Relaxed structures: amorphous Si54Na30Zr16 oxide

A learned potential made each cell by melting and quenching, and DFT then relaxed it at 0 K.

A cell of the glass, with its volume free (Na12O60Si21Zr6), relaxed in r2SCAN+rVV10:
99
Lattice="10.9133 0 0 0 10.9133 0 0 0 10.9133" pbc="T T T"
Na 0.63 2.306 0.106
Si 7.13 5.186 0.115
O 5.543 4.854 0.319
Na 3.925 8.194 0.263
Si 3.019 0.001 0.474
O 3.196 5.91 0.825
O 2.988 1.5 0.989
O 10.78 9.442 1.284
Si 9.842 10.827 1.341
Na 9.525 7.408 1.36
O 7.36 2.445 1.535
O 7.902 5.106 1.525
Si 4.629 5.62 1.458
O 1.213 4.341 1.576
O 2.851 9.8 1.681
O 8.315 10.415 1.735
O 5.277 7.11 1.75
Si 8.141 3.614 2.24
O 9.776 3.462 2.263
O 10.648 0.657 2.536
Si 0.056 4.494 2.685
O 4.652 4.768 2.841
Na 2.569 2.655 2.874
O 10.544 6.033 2.935
Zr 1.271 10.137 2.871
O 6.441 9.2 3.041
Si 5.841 7.693 3.182
Si 7.973 9.748 3.18
Na 2.39 6.824 3.343
Na 6.144 1.788 3.456
O 9.032 8.603 3.521
O 6.954 6.71 3.715
O 7.744 3.763 3.817
O 1.026 8.528 3.858
O 1.991 0.753 4.078
O 4.474 7.816 4.094
O 8.044 0.085 4.24
O 0.557 3.829 4.156
Na 10.045 1.956 4.276
Si 4.441 4.542 4.494
O 2.849 4.855 4.583
Zr 10.288 7.376 4.622
O 4.774 3.023 4.832
Zr 7.366 5.266 5.073
O 3.726 10.063 5.095
Si 1.404 4.658 5.315
O 5.303 5.533 5.419
Si 2.647 0.307 5.492
O 0.837 6.133 5.482
Si 4.306 8.629 5.5
O 8.983 6.18 5.603
Si 7.652 0.448 5.788
O 6.128 0.924 5.792
O 8.667 1.687 6.187
O 5.746 8.711 6.24
O 10.457 8.548 6.292
O 1.397 10.529 6.308
O 3.288 1.436 6.404
O 3.306 7.839 6.508
O 7.066 3.841 6.599
O 1.498 3.833 6.703
O 7.919 10.065 6.725
Zr 5.096 2.335 6.933
Si 0.443 9.535 7.146
Si 8.04 2.743 7.32
Si 6.772 9.164 7.413
Na 0.187 6.533 7.578
O 3.972 3.94 7.715
Na 4.822 6.048 7.662
O 9.341 3.423 8.047
O 7.355 7.781 8.014
Si 2.375 4.027 8.116
Si 3.043 8.362 8.065
O 3.532 9.937 8.087
O 6.97 1.971 8.219
O 1.382 8.511 8.15
Na 1.891 0.983 8.342
O 10.666 10.379 8.317
O 6.094 9.985 8.63
O 4.546 1.319 8.707
O 1.951 5.511 8.682
O 9.142 6.027 8.659
Si 4.671 10.673 9
O 3.836 7.519 9.11
O 2.024 3.035 9.32
Si 9.285 4.503 9.259
Si 8.285 7.3 9.251
O 9.223 8.407 9.889
O 7.842 4.168 9.985
Zr 0.154 9.384 10.076
O 10.532 4.494 10.246
O 1.823 10.562 10.326
Na 7.754 1.409 10.394
Na 4.1 2.815 10.37
O 7.313 6.686 10.427
O 4.414 10.44 10.602
Zr 1.41 5.557 10.657
O 0.759 7.363 10.668
O 9.944 0.446 10.757

A cell of the glass, with its volume free (Na12O60Si21Zr6), relaxed in r2SCAN+rVV10:
99
Lattice="11.2322 0 0 0 11.2322 0 0 0 11.2322" pbc="T T T"
O 3.232 4.458 0.054
O 10.268 7.3 0.066
O 5.653 5.576 0.237
Si 4.798 4.203 0.26
Si 1.49 1.422 0.668
O 9.032 10.354 0.814
O 9.335 2.038 1.182
O 1.34 8.01 1.23
O 2.752 2.083 1.483
O 0.942 5.403 1.623
O 4.971 3.514 1.719
O 0.665 0.659 1.827
Na 3.758 8.561 2.107
Na 9.745 4.07 2.211
Zr 8.674 0.494 2.294
Si 1.276 6.789 2.384
Si 3.713 2.853 2.495
Na 0.332 9.685 2.592
O 7.086 1.716 2.748
O 2.891 6.599 2.854
Na 9.18 7.497 2.923
O 4.906 10.182 3.185
O 7.63 10.166 3.236
Si 0.273 1.37 3.312
O 4.394 1.693 3.445
O 11.205 2.9 3.388
O 3.018 3.979 3.411
O 0.233 7.22 3.493
O 10.193 0.4 3.647
O 2.25 9.398 3.723
O 8.946 5.397 3.83
Si 6.015 1.802 3.905
Si 3.369 5.479 3.948
Si 6.263 10.266 4.06
Zr 3.186 10.948 4.165
O 1.521 0.91 4.271
O 4.966 5.548 4.307
Na 0.181 4.656 4.706
O 6.012 3.113 4.83
O 6.173 0.501 4.876
O 2.45 5.77 5.239
Si 8.474 5.868 5.244
O 6.183 9.151 5.231
O 8.211 7.495 5.268
Na 1.422 7.913 5.28
Si 5.656 4.575 5.457
O 7.134 5.129 5.873
O 3.701 10.812 6.034
Na 0.248 0.803 6.146
Si 7.244 8.429 6.187
O 9.688 5.633 6.38
O 1.215 3.623 6.614
O 4.47 4.32 6.551
Na 4.91 1.926 6.689
O 8.12 9.572 6.982
Zr 2.632 5.128 7.158
O 6.424 7.44 7.172
O 0.878 6.388 7.318
O 10.173 8.089 7.41
Na 8.666 3.805 7.525
Si 10.514 6.513 7.512
Si 3.803 10.499 7.634
O 10.623 10.63 7.673
O 6.615 2.612 7.948
O 3.828 6.723 7.892
O 4.769 9.215 7.946
Si 9.506 9.495 7.877
O 2.315 9.989 8.049
Si 0.87 3.004 8.087
Si 5.133 7.663 8.146
O 1.392 1.468 8.166
O 4.422 0.524 8.36
Na 6.665 0.349 8.53
O 10.57 3.032 8.601
Na 2.043 7.9 8.627
O 9.878 6.016 8.909
O 1.889 4.018 8.953
O 6.374 5.106 8.963
Zr 0.945 10.955 9.182
Si 6.578 3.479 9.259
O 9.013 9.563 9.441
Na 3.461 1.985 9.633
O 5.722 7.502 9.674
O 8.009 3.504 10.012
O 8.184 0.818 10.1
O 0.686 9.102 10.121
Si 6.477 6.164 10.191
O 10.573 0.41 10.315
O 5.333 3.172 10.33
O 1.289 6.537 10.261
Zr 9.624 2.437 10.504
Si 9.555 6.042 10.5
Si 9.148 10.815 10.5
O 7.988 6.383 10.714
O 2.083 0.461 10.762
Zr 1.265 4.644 11.028
Si 0.577 7.788 11.013
O 10.198 4.661 11.069
O 0.655 2.648 11.218

A cell of the glass, with its volume free (Na12O62Si21Zr7), relaxed in r2SCAN+rVV10:
102
Lattice="11.3194 0 0 0 11.3194 0 0 0 11.3194" pbc="T T T"
Na 5.419 8.433 0.027
Si 9.042 8.847 0.059
O 2.761 5.984 0.214
O 8.073 1.72 0.382
Zr 6.337 0.629 0.49
O 7.671 8.131 0.536
O 4.936 2 0.645
Si 10.232 4.169 0.959
O 10.455 5.783 0.97
Na 7.603 5.888 1.138
Na 10.643 0.094 1.505
O 9.536 9.433 1.507
Si 3.125 5.205 1.611
Na 0.104 7.773 1.571
O 8.742 3.926 1.674
Si 8.231 2.395 1.844
O 11.304 3.271 1.752
O 2.718 3.577 1.771
O 4.709 5.065 2.003
O 7.097 10.864 2.114
Zr 4.617 2.855 2.437
O 5.892 8.335 2.393
O 0.74 9.887 2.432
O 6.769 2.333 2.574
O 3.313 8.928 2.557
Zr 7.87 8.911 2.592
O 9.193 1.455 2.76
O 2.112 5.765 2.761
O 3.905 1.182 3.284
Zr 1.001 4.062 3.317
Si 1.948 9.446 3.313
Si 4.734 8.85 3.354
O 8.579 6.993 3.486
O 10.637 5.115 3.732
Zr 7.874 0.511 4.019
O 4.994 10.272 4.102
Na 5.814 5.545 4.158
O 1.573 8.166 4.32
O 8.267 9.894 4.289
Si 3.839 0.072 4.429
O 4.827 3.428 4.414
Si 9.635 6.164 4.403
O 2.393 10.626 4.363
O 1.152 2.345 4.539
O 4.637 7.745 4.535
Na 0.225 0.264 4.585
Na 2.964 6.195 4.826
O 6.454 1.339 5.137
O 10.579 7.27 5.221
O 9.359 0.947 5.43
O 1.675 4.602 5.364
Si 5.839 2.782 5.484
O 6.99 3.922 5.567
Si 0.601 8.061 5.59
O 8.947 5.479 5.72
O 3.96 0.497 5.981
Si 1.434 3.121 5.969
Na 8.996 8.769 6.031
Si 4.937 7.586 6.145
O 0.093 9.513 6.11
O 4.838 6.034 6.298
O 6.356 8.367 6.482
Si 8.023 4.527 6.646
O 1.397 7.338 6.834
O 0.093 3.211 6.872
O 3.783 8.417 6.942
O 2.574 2.489 6.953
O 5.155 2.623 6.98
Zr 10.027 1.76 7.051
Na 11.271 5.467 7.135
O 0.402 0.488 7.217
Si 3.888 1.59 7.155
O 8.77 3.366 7.453
Si 0.435 10.258 7.565
O 7.163 5.409 7.73
Si 2.485 8.115 7.848
O 8.085 9.846 7.814
Si 6.693 9.015 7.938
Na 4.893 4.695 7.977
O 1.786 9.558 8.157
O 9.415 6.613 8.341
O 5.524 10.003 8.395
O 4.021 0.874 8.629
O 10.553 9.848 8.572
O 9.242 0.801 8.672
Si 7.873 6.391 8.834
O 6.927 7.751 8.946
Si 9.12 10.544 8.899
O 2.889 7.24 9.142
O 3.276 4.538 9.412
Si 5.22 11.283 9.358
O 0.85 5.77 9.578
O 6.492 0.896 9.69
Na 8.262 2.687 9.703
Si 2.453 5.79 9.896
Zr 10.273 5.961 10.201
O 8.053 5.694 10.262
O 8.674 10.125 10.398
Na 3.277 2.592 10.483
O 10.145 3.904 10.678
O 10.202 7.934 10.766
O 4.935 10.659 10.841

A cell of the glass, with its volume free (Na12O62Si22Zr6), relaxed in r2SCAN+rVV10:
102
Lattice="11.3692 0 0 0 11.3692 0 0 0 11.3692" pbc="T T T"
O 5.826 2.666 0.007
O 5.683 5.862 0.139
O 10.277 9.676 0.123
O 8.629 1.157 0.155
Zr 8.345 10.496 0.29
Zr 4.116 1.679 0.437
O 8.131 8.198 0.555
O 4.032 10.972 0.631
O 8.259 3.822 0.677
Si 5.004 7.149 0.828
Na 0.574 3.179 0.897
Si 2.957 5.201 0.944
O 2.149 1.555 1.103
Si 0.24 6.355 1.099
O 3.861 3.909 1.248
O 0.686 7.931 1.222
O 1.053 10.496 1.155
Zr 6.212 4.083 1.274
Si 11.264 9.363 1.345
O 1.454 5.337 1.64
O 3.649 6.567 1.574
Na 2.796 8.975 1.795
O 10.254 6.047 1.853
Si 7.525 7.511 1.866
O 7.475 5.894 2.043
O 5.905 7.893 1.959
Si 1.518 0.407 2.058
O 4.792 1.613 2.35
O 8.189 10.569 2.352
O 10.635 3.445 2.71
Zr 8.984 4.633 2.713
O 0.237 1.069 2.801
O 10.533 9.451 2.791
O 7.211 3.395 2.935
Na 6.079 11.073 3.028
O 8.262 8.069 3.214
O 2.431 11.07 3.18
Si 8.993 9.525 3.279
Si 11.227 2.355 3.718
O 1.811 8.616 3.837
Si 4.7 2.078 3.879
Na 2.647 6.63 3.973
O 4.676 3.732 4.056
Si 2.126 10.028 4.441
O 1.172 2.94 4.505
O 6.028 1.531 4.602
O 3.381 1.56 4.664
O 8.62 4.649 4.685
O 10.095 1.943 4.78
O 8.863 9.941 4.838
Zr 7.229 3.156 5.017
O 3.602 9.997 5.136
O 6.18 10.209 5.31
Si 2.319 2.41 5.528
O 4.077 5.952 5.492
O 1.074 10.705 5.501
Si 4.465 4.446 5.568
Si 7.659 9.752 5.872
Si 4.774 10.106 6.172
O 3.191 3.585 6.266
O 5.884 3.995 6.293
Si 9.815 1.958 6.393
O 8.194 2.077 6.436
O 7.443 8.213 6.414
Na 8.404 6.067 6.576
O 1.661 1.563 6.733
Si 0.785 0.141 6.898
O 10.573 0.635 6.977
O 4.905 8.732 7.052
O 7.996 10.69 7.126
O 10.388 3.252 7.159
O 4.46 11.356 7.19
Na 3.72 6.689 7.556
Si 6.294 8.012 7.628
O 6.08 6.535 8.065
Na 6.71 2.522 8.184
O 1.146 10.821 8.264
Na 2.426 2.86 8.494
Si 7.488 10.525 8.649
Si 4.722 0.215 8.784
O 9.3 5.807 8.751
O 6.816 9.041 8.793
O 6.365 0.344 8.881
Zr 10.202 4.141 8.937
O 1.929 7.034 8.906
O 0.9 4.498 8.975
Na 2.298 9.161 9.014
O 8.31 3.163 9.519
O 4.32 10.188 9.533
O 4.022 1.442 9.565
O 8.733 10.583 9.618
Na 7.18 5.503 9.692
Na 10.841 11.352 9.683
Si 1.436 5.812 9.756
Na 9.584 7.648 10.17
O 10.447 2.968 10.724
O 2.677 5.253 10.722
O 0.176 6.126 10.843
Si 8.845 2.674 10.995
Si 4.855 9.943 11.066
O 4.412 8.382 11.3
O 6.39 10.295 11.307

A cell of the glass, with its volume free (Na12O62Si22Zr6), relaxed in r2SCAN+rVV10:
102
Lattice="11.1486 0 0 0 11.1486 0 0 0 11.1486" pbc="T T T"
O 5.764 4.972 0.079
O 10.244 7.415 0.282
O 3.036 8.733 0.326
O 0.435 1.27 0.469
O 8.693 9.763 0.525
Zr 1.549 10.942 0.853
O 3.767 6.299 1.039
Si 2.449 7.31 1.019
O 5.893 0.843 1.067
O 6.964 3.184 1.366
Na 6.595 9.422 1.365
O 8.585 1.138 1.458
O 3.159 1.21 1.501
Si 7.087 1.596 1.791
O 1.808 7.592 2.409
Na 5.687 4.89 2.477
O 6.456 7.373 2.482
Na 10.803 7.052 2.586
O 0.718 10.963 2.737
Si 3.35 1.867 2.973
O 2.423 3.24 3.235
O 8.136 5.398 3.199
O 4.811 2.533 3.277
Na 4.252 7.497 3.332
O 6.981 1.263 3.422
Si 7.506 6.875 3.538
O 9.319 3.01 3.611
Na 9.191 0.823 3.703
O 8.908 7.761 3.687
Na 0.274 2.969 3.902
O 3.091 0.736 4.091
O 4.152 5.322 4.059
Si 8.407 4.126 4.209
Si 6.035 2.244 4.327
O 10.166 9.875 4.348
Si 0.487 10.608 4.284
Si 2.981 4.342 4.384
O 4.391 9.458 4.382
O 6.818 3.661 4.471
O 1.74 9.792 4.87
Si 3.268 10.455 4.877
O 6.787 6.734 5.044
Si 9.475 8.55 5.004
O 0.23 0.835 5.168
O 1.687 5.062 5.214
O 8.989 4.691 5.63
O 3.222 3.347 5.724
O 5.629 1.688 5.754
O 10.537 7.761 5.905
O 8.127 8.751 5.908
Na 5.494 4.856 6
Na 6.07 10.344 5.951
O 0.559 3.063 6.333
Si 1.879 3.961 6.461
Si 7.183 7.496 6.462
O 3.573 10.715 6.456
Na 3.995 8.36 6.579
Si 0.153 1.52 6.676
O 9.768 1.642 7.179
Si 8.465 4.771 7.166
O 9.821 10.278 7.168
O 7.96 6.341 7.338
O 6.023 8.199 7.252
O 7.376 0.495 7.369
O 7.297 3.677 7.38
Si 8.939 0.346 7.758
O 1.201 1.004 7.785
Zr 6.027 2.095 7.75
Zr 10.681 8.538 7.787
O 4.734 3.713 7.896
O 1.318 9.296 7.923
O 2.187 4.337 8.019
Zr 2.676 10.769 8.247
O 9.629 4.501 8.266
O 4.631 0.848 8.649
Na 2.304 7.124 8.766
Si 3.579 4.042 8.94
O 0.116 6.886 8.919
O 3.662 8.963 8.868
Na 7.081 9.486 9.144
O 9.323 8.65 9.338
O 8.866 0.197 9.363
O 3.821 5.558 9.574
Si 9.565 4.018 9.819
Na 1.114 2.531 9.889
O 6.197 2.527 10.036
O 9.89 2.491 10.091
O 3.366 2.946 10.097
O 2.677 0.126 10.29
Si 4.278 8.922 10.345
O 8.103 4.416 10.399
Si 0.012 6.444 10.451
O 5.232 7.571 10.488
O 10.695 4.905 10.617
Zr 4.521 1.116 10.685
O 5.196 10.175 10.69
Si 4.686 6.087 10.853
Si 9.768 8.904 10.869
Si 6.781 3.721 10.972
O 1.524 6.587 11.033
O 11.101 9.932 10.992
Zr 9.721 0.634 11.077

A cell of the glass, with its volume free (Na12O62Si21Zr7), relaxed in r2SCAN+rVV10:
102
Lattice="11.4468 0 0 0 11.4468 0 0 0 11.4468" pbc="T T T"
O 5.119 2.59 0.133
O 4.83 6.398 0.085
O 10.473 9.536 0.085
O 10.455 3.172 0.171
O 1.312 10.928 0.152
O 4.306 0.143 0.345
O 1.364 8.279 0.393
O 7.792 10.211 0.574
Si 11.234 4.446 0.767
O 10.242 5.665 1.079
O 1.718 1.787 1.233
O 7.691 6.093 1.459
Si 1.454 0.224 1.581
Zr 5.732 5.999 1.646
Si 4.697 2.979 1.663
Na 9.457 1.894 1.857
O 3.245 3.703 1.887
Si 4.313 0.063 1.982
Na 11.262 7.642 2.03
O 0.587 4.007 2.123
O 5.761 4.023 2.235
Si 9.012 5.516 2.183
O 0.034 0.154 2.331
O 2.775 11.058 2.336
Si 1.849 2.99 2.389
O 4.66 1.57 2.514
Na 2.8 8.375 2.499
O 5.378 10.478 2.61
O 8.966 4.034 2.79
O 4.766 6.921 3.162
O 9.513 6.633 3.259
O 10.27 9.459 3.282
O 7.344 8.881 3.62
Si 11.018 10.809 3.687
Si 6.436 10.189 3.833
O 1.783 2.494 3.878
O 1.149 7.507 3.906
O 7.4 0.059 4.077
Na 7.146 3.649 4.097
Na 10.806 3.861 4.147
O 9.953 0.402 4.4
Zr 9.081 8.167 4.371
O 3.239 9.127 4.534
O 0.879 10.729 4.584
Si 4.619 6.416 4.693
O 3.098 5.849 4.879
Na 3.408 3.513 5.105
O 5.61 5.186 5.076
Si 1.577 6.511 5.072
Si 8.568 0.098 5.21
O 5.609 10.099 5.232
O 0.65 5.197 5.345
Si 4.406 9.1 5.657
Na 1.12 1.35 5.773
O 8.496 6.951 5.832
O 5.004 7.578 5.765
Zr 1.647 9.32 5.832
O 10.74 8.798 5.965
O 8.57 10.067 5.966
O 8.401 1.257 6.276
O 7.939 3.769 6.413
O 10.499 2.959 6.473
O 1.613 7.389 6.461
O 5.154 2.975 6.803
Si 8.957 2.641 6.95
O 3.569 9.529 6.947
Zr 6.211 4.719 6.979
Si 9.678 9.393 7.031
O 2.143 3.289 7.119
Zr 0.327 4.453 7.179
O 1.346 10.841 7.264
Si 8.825 6.631 7.391
O 10.185 5.754 7.601
O 10.282 10.606 7.89
O 9.173 8.174 7.984
O 7.475 6.04 8.066
Zr 3.805 3.219 8.268
O 4.831 4.93 8.435
Na 0.242 7.426 8.375
Si 0.33 10.83 8.485
O 8.92 2.42 8.564
Na 4.527 10.524 8.618
O 1.415 5.529 8.686
O 0.087 3.462 9.203
O 0.266 0.761 9.317
O 4.24 1.376 9.384
O 0.695 9.552 9.491
Na 5.943 7.039 9.595
Si 1.318 4.368 9.799
O 8.481 10.349 9.767
Zr 10.244 2.007 9.957
O 2.635 3.503 10.019
O 5.896 9.354 9.998
Na 2.163 1.33 10.416
O 6.502 0.498 10.451
Si 6.989 10.346 10.517
Si 5.079 1.181 10.752
Na 2.703 6.673 10.942
Si 0.63 9.492 11.149
O 0.908 5.06 11.214
Si 9.218 10.53 11.238
O 9.676 0.63 11.383
